Relaxed structures: Cmcm BaPd(010) on P-4m2 InGaAs2(100) [zincblende (110)]

6 cells of BaPd(010) on 5 of InGaAs2(100), with [201] along [02-1]; the film is strained by +2.4% and −1.7% in the plane and −0.2% along its normal. The learned potential PET-MAD placed the film on the substrate, for up to three pairs of terminations. DFT then relaxed up to 6 Å on each side of the interface, with the rest of the substrate held and the rest of the film rigid, and the same atoms of each slab alone.

The interface (60 As, 24 Ba, 30 Ga, 30 In and 24 Pd atoms), relaxed in r2SCAN+rVV10:
168
Lattice="-8.2574 5.929 0 -4.1287 -11.8581 0 0 0 48" pbc="T T F"
As -6.199 -7.756 6.778
As -10.328 -1.828 6.778
As -6.199 -1.828 6.778
As -2.07 -1.828 6.778
As -6.199 4.101 6.778
In -8.263 -6.349 7.416
In -4.135 -6.349 7.416
In -8.263 -0.42 7.416
In -4.135 -0.42 7.416
In -8.263 5.509 7.416
As -4.128 -10.253 9.024
Ga -6.192 -8.88 8.978
As -8.257 -4.324 9.024
As -4.128 -4.324 9.024
Ga -10.32 -2.951 8.978
Ga -6.192 -2.951 8.978
Ga -2.063 -2.951 8.978
As -8.257 1.605 9.024
As -4.128 1.605 9.024
Ga -6.192 2.978 8.978
As -6.192 -7.551 11.094
In -8.256 -5.935 11.116
In -4.128 -5.935 11.116
As -10.321 -1.622 11.094
As -6.192 -1.622 11.094
As -2.064 -1.622 11.094
In -8.256 -0.006 11.116
In -4.128 -0.006 11.116
As -6.192 4.307 11.094
In -8.256 5.923 11.116
As -4.129 -10.256 13.166
Ga -6.193 -8.893 13.166
As -8.257 -4.327 13.166
As -4.129 -4.327 13.166
Ga -10.322 -2.964 13.166
Ga -6.193 -2.965 13.166
Ga -2.064 -2.965 13.166
As -8.257 1.602 13.166
As -4.129 1.602 13.166
Ga -6.193 2.965 13.166
As -6.193 -7.531 15.23
In -8.257 -5.929 15.23
In -4.129 -5.929 15.23
As -10.322 -1.602 15.23
As -6.193 -1.602 15.23
As -2.064 -1.602 15.23
In -8.257 0 15.23
In -4.129 0 15.23
In 0 0 15.23
As -6.193 4.327 15.23
As -4.129 -10.256 17.294
Ga -6.193 -8.893 17.294
As -8.257 -4.327 17.294
As -4.129 -4.327 17.294
Ga -10.322 -2.964 17.294
Ga -6.193 -2.965 17.294
Ga -2.064 -2.965 17.294
As -8.257 1.602 17.294
As -4.129 1.602 17.294
Ga -6.193 2.965 17.294
As -6.193 -7.531 19.359
In -8.257 -5.929 19.359
In -4.129 -5.929 19.359
As -10.322 -1.602 19.359
As -6.193 -1.602 19.359
As -2.064 -1.602 19.359
In -8.257 0 19.359
In -4.129 0 19.359
In 0 0 19.359
As -6.193 4.327 19.359
As -4.129 -10.256 21.423
Ga -6.193 -8.893 21.423
As -8.257 -4.327 21.423
As -4.129 -4.327 21.423
Ga -10.322 -2.964 21.423
Ga -6.193 -2.965 21.423
Ga -2.064 -2.965 21.423
As -8.257 1.602 21.423
As -4.129 1.602 21.423
Ga -6.193 2.965 21.423
As -6.193 -7.531 23.488
In -8.257 -5.929 23.488
In -4.129 -5.929 23.488
As -10.322 -1.602 23.488
As -6.193 -1.602 23.488
As -2.064 -1.602 23.488
In -8.257 0 23.488
In -4.129 0 23.488
In 0 0 23.488
As -6.193 4.327 23.488
As -4.16 -10.194 25.514
Ga -2.085 -3.051 25.46
Ga -10.28 -3.019 25.487
Ga -6.174 2.929 25.478
Ga -6.239 -8.821 25.622
As -8.213 -4.356 25.622
As -4.162 -4.37 25.594
Ga -6.193 -2.898 25.63
As -8.25 1.556 25.585
As -4.121 1.58 25.581
As -10.262 -7.34 27.402
As -2.134 -1.605 27.397
As -10.314 -1.687 27.535
In -0.102 -0.021 27.486
In -8.145 -0.138 27.612
In -4.271 -0.073 27.631
In -4.125 -5.964 27.694
As -6.229 -7.526 27.827
In -8.172 -5.742 27.895
As -6.17 -1.841 27.866
Ga -6.15 2.624 28.813
Ga -10.48 -3.523 29.122
Ga -1.859 -2.893 29.415
As -4.335 -10.535 29.715
As -8.077 1.604 29.682
As -4.278 1.545 29.766
As -3.243 -5.002 29.934
Ga -6.275 -8.907 29.968
As -8.525 -4.391 30.288
Ga -4.026 -2.798 30.731
Ba -7.199 -1.403 31.317
Ba -9.568 -7.675 31.78
Ba -5.627 -5.694 31.793
Ba -2.643 0.032 31.938
Ba -11.382 -3.646 32.391
Pd -6.366 -8.611 32.492
Ba -9.486 2.079 32.468
Pd -8.427 -4.695 32.809
Pd -4.455 -2.685 33.121
Pd -6.151 1.271 33.251
Pd -10.577 -0.81 33.555
Pd -8.299 5.085 33.574
Pd -3.959 2.291 34.349
Pd -4.631 -7.751 34.502
Pd -6.474 -3.79 34.505
Pd -8.254 0.146 34.52
Pd -10.251 -5.677 34.639
Pd -2.311 -1.83 34.707
Ba -5.293 -0.761 35.332
Ba -7.392 -6.699 35.351
Ba -5.335 -10.645 35.509
Ba -3.428 -4.758 35.478
Ba -9.278 -2.743 35.474
Ba -7.197 3.122 35.504
Ba -4.26 -7.702 37.995
Ba -10.453 -5.726 37.995
Ba -6.324 -3.749 37.995
Ba -2.196 -1.773 37.995
Ba -8.389 0.203 37.995
Ba -4.26 2.18 37.995
Pd -5.287 -10.661 38.836
Pd -7.352 -6.708 38.836
Pd -3.223 -4.732 38.836
Pd -9.416 -2.755 38.836
Pd -5.287 -0.779 38.836
Pd -7.352 3.174 38.836
Pd -9.41 -7.702 40.323
Pd -5.282 -5.726 40.323
Pd -11.475 -3.749 40.323
Pd -7.346 -1.773 40.323
Pd -3.217 0.203 40.323
Pd -9.41 2.18 40.323
Ba -6.317 -8.689 41.312
Ba -8.382 -4.736 41.312
Ba -4.253 -2.76 41.312
Ba -10.446 -0.784 41.312
Ba -6.317 1.193 41.312
Ba -8.382 5.145 41.312

The strained slab of Cmcm BaPd(010) alone (24 Ba and 24 Pd atoms), relaxed in r2SCAN+rVV10:
48
Lattice="-8.2574 5.929 0 -4.1287 -11.8581 0 0 0 22.4" pbc="T T F"
Ba -9.399 -7.7 6.573
Ba -5.272 -5.724 6.572
Ba -11.465 -3.749 6.573
Ba -7.337 -1.772 6.573
Ba -3.208 0.205 6.573
Ba -9.399 2.182 6.574
Pd -6.304 -8.691 7.522
Pd -8.366 -4.737 7.52
Pd -4.241 -2.762 7.523
Pd -10.435 -0.787 7.526
Pd -6.303 1.194 7.524
Pd -8.365 5.145 7.524
Pd -4.244 -7.699 9.076
Pd -10.431 -5.72 9.073
Pd -6.306 -3.746 9.074
Pd -2.177 -1.768 9.07
Pd -8.37 0.208 9.072
Pd -4.241 2.184 9.074
Ba -5.273 -10.664 9.891
Ba -7.336 -6.711 9.892
Ba -3.208 -4.735 9.891
Ba -9.402 -2.759 9.892
Ba -5.273 -0.782 9.892
Ba -7.337 3.171 9.892
Ba -4.242 -7.7 12.463
Ba -10.435 -5.724 12.463
Ba -6.307 -3.748 12.463
Ba -2.178 -1.771 12.463
Ba -8.371 0.205 12.463
Ba -4.242 2.182 12.463
Pd -5.27 -10.659 13.303
Pd -7.334 -6.706 13.303
Pd -3.205 -4.73 13.303
Pd -9.399 -2.754 13.303
Pd -5.27 -0.777 13.303
Pd -7.334 3.175 13.303
Pd -9.393 -7.7 14.791
Pd -5.264 -5.724 14.791
Pd -11.457 -3.748 14.791
Pd -7.328 -1.771 14.791
Pd -3.2 0.205 14.791
Pd -9.393 2.182 14.791
Ba -6.3 -8.687 15.78
Ba -8.364 -4.735 15.78
Ba -4.235 -2.758 15.78
Ba -10.428 -0.782 15.78
Ba -6.3 1.194 15.78
Ba -8.364 5.147 15.78

The interface (60 As, 24 Ba, 30 Ga, 30 In and 24 Pd atoms), relaxed in r2SCAN+rVV10:
168
Lattice="-8.2574 5.929 0 -4.1287 -11.8581 0 0 0 48" pbc="T T F"
As -4.133 -10.386 6.707
As -8.261 -4.457 6.707
As -4.133 -4.457 6.707
As -8.261 1.472 6.707
As -4.133 1.472 6.707
Ga -6.197 -9.287 7.476
Ga -10.325 -3.358 7.476
Ga -6.197 -3.358 7.476
Ga -2.068 -3.358 7.476
Ga -6.197 2.571 7.476
In -4.128 -11.829 8.942
In -8.256 -5.9 8.942
In -4.128 -5.9 8.942
In -8.256 0.029 8.942
In -4.128 0.029 8.942
As -6.194 -7.513 9.137
As -10.323 -1.583 9.137
As -6.194 -1.583 9.137
As -2.065 -1.583 9.137
As -6.194 4.346 9.137
As -4.127 -10.293 11.113
As -8.255 -4.364 11.113
As -4.127 -4.364 11.113
As -8.255 1.565 11.113
As -4.127 1.565 11.113
Ga -6.191 -8.914 11.178
Ga -10.32 -2.985 11.178
Ga -6.191 -2.985 11.178
Ga -2.063 -2.985 11.178
Ga -6.191 2.944 11.178
As -6.193 -7.531 13.214
In -8.257 -5.929 13.214
In -4.129 -5.929 13.214
As -10.322 -1.602 13.214
As -6.193 -1.602 13.214
As -2.064 -1.602 13.214
In -8.257 0 13.214
In -4.129 0 13.214
In 0 0 13.214
As -6.193 4.327 13.214
As -4.129 -10.256 15.278
Ga -6.193 -8.893 15.278
As -8.257 -4.327 15.278
As -4.129 -4.327 15.278
Ga -10.322 -2.964 15.278
Ga -6.193 -2.965 15.278
Ga -2.064 -2.965 15.278
As -8.257 1.602 15.278
As -4.129 1.602 15.278
Ga -6.193 2.965 15.278
As -6.193 -7.531 17.343
In -8.257 -5.929 17.343
In -4.129 -5.929 17.343
As -10.322 -1.602 17.343
As -6.193 -1.602 17.343
As -2.064 -1.602 17.343
In -8.257 0 17.343
In -4.129 0 17.343
In 0 0 17.343
As -6.193 4.327 17.343
As -4.129 -10.256 19.407
Ga -6.193 -8.893 19.407
As -8.257 -4.327 19.407
As -4.129 -4.327 19.407
Ga -10.322 -2.964 19.407
Ga -6.193 -2.965 19.407
Ga -2.064 -2.965 19.407
As -8.257 1.602 19.407
As -4.129 1.602 19.407
Ga -6.193 2.965 19.407
As -6.193 -7.531 21.471
In -8.257 -5.929 21.471
In -4.129 -5.929 21.471
As -10.322 -1.602 21.471
As -6.193 -1.602 21.471
As -2.064 -1.602 21.471
In -8.257 0 21.471
In -4.129 0 21.471
In 0 0 21.471
As -6.193 4.327 21.471
As -4.129 -10.256 23.536
Ga -6.193 -8.893 23.536
As -8.257 -4.327 23.536
As -4.129 -4.327 23.536
Ga -10.322 -2.964 23.536
Ga -6.193 -2.965 23.536
Ga -2.064 -2.965 23.536
As -8.257 1.602 23.536
As -4.129 1.602 23.536
Ga -6.193 2.965 23.536
As -6.141 -1.56 25.47
As -2.032 -1.605 25.535
In -8.239 -5.936 25.601
In -4.185 -5.939 25.638
As -10.348 -1.603 25.588
In -8.253 -0.023 25.569
In -4.072 0.062 25.649
As -6.215 4.352 25.584
In -4.142 -11.789 25.702
As -6.216 -7.585 25.67
Ga -2.019 -3.167 27.429
Ga -6.14 -2.813 27.56
Ga -6.279 2.928 27.594
As -8.24 -4.247 27.678
Ga -10.383 -2.928 27.678
As -4.162 -4.373 27.774
As -8.19 1.401 27.758
As -4.171 -10.245 27.883
Ga -6.21 -8.824 27.879
As -4.172 1.593 27.856
In -7.574 -0.916 29.054
In -4.362 -0.826 29.062
In -8.402 -6.349 29.178
As -2.016 -1.817 29.365
As -10.055 -1.69 29.744
As -6.433 4.179 29.712
As -6.195 -7.335 30.122
In -3.623 -5.586 30.146
In -0.362 0.087 30.09
As -5.842 -1.071 31.199
Ba -4.359 1.912 31.59
Ba -6.516 -4.207 31.883
Ba -3.964 -8.554 32.061
Ba -2.318 -2.374 32.35
Ba -8.656 -0.314 32.387
Ba -10.289 -6.356 32.515
Pd -7.075 -7.32 32.646
Pd -0.992 0.508 32.761
Pd -3.49 -5.313 32.852
Pd -5.123 -1.091 33.518
Pd -9.373 -3.387 33.612
Pd -7.371 2.631 33.599
Pd -9.088 -8.257 34.525
Pd -5.323 -6.348 34.528
Pd -2.914 -0.193 34.642
Pd -9.624 1.542 34.75
Pd -11.611 -4.422 34.779
Pd -7.234 -2.309 34.79
Ba -6.274 -9.242 35.398
Ba -4.298 -3.407 35.539
Ba -8.2 -5.358 35.588
Ba -10.549 -1.37 35.619
Ba -6.242 0.709 35.579
Ba -8.435 4.563 35.613
Ba -5.264 -6.307 38.117
Ba -11.457 -4.33 38.117
Ba -7.328 -2.354 38.117
Ba -3.2 -0.378 38.117
Ba -9.393 1.599 38.117
Ba -5.264 3.575 38.117
Pd -6.292 -9.265 38.958
Pd -8.356 -5.313 38.958
Pd -4.228 -3.336 38.958
Pd -10.421 -1.36 38.958
Pd -6.292 0.616 38.958
Pd -8.356 4.569 38.958
Pd -4.222 -8.283 40.446
Pd -10.415 -6.306 40.446
Pd -6.286 -4.33 40.446
Pd -2.157 -2.354 40.446
Pd -8.35 -0.377 40.446
Pd -4.222 1.599 40.446
Ba -7.321 -7.294 41.435
Ba -3.193 -5.317 41.435
Ba -9.386 -3.341 41.435
Ba -5.257 -1.365 41.435
Ba -1.128 0.612 41.435
Ba -7.321 2.588 41.435
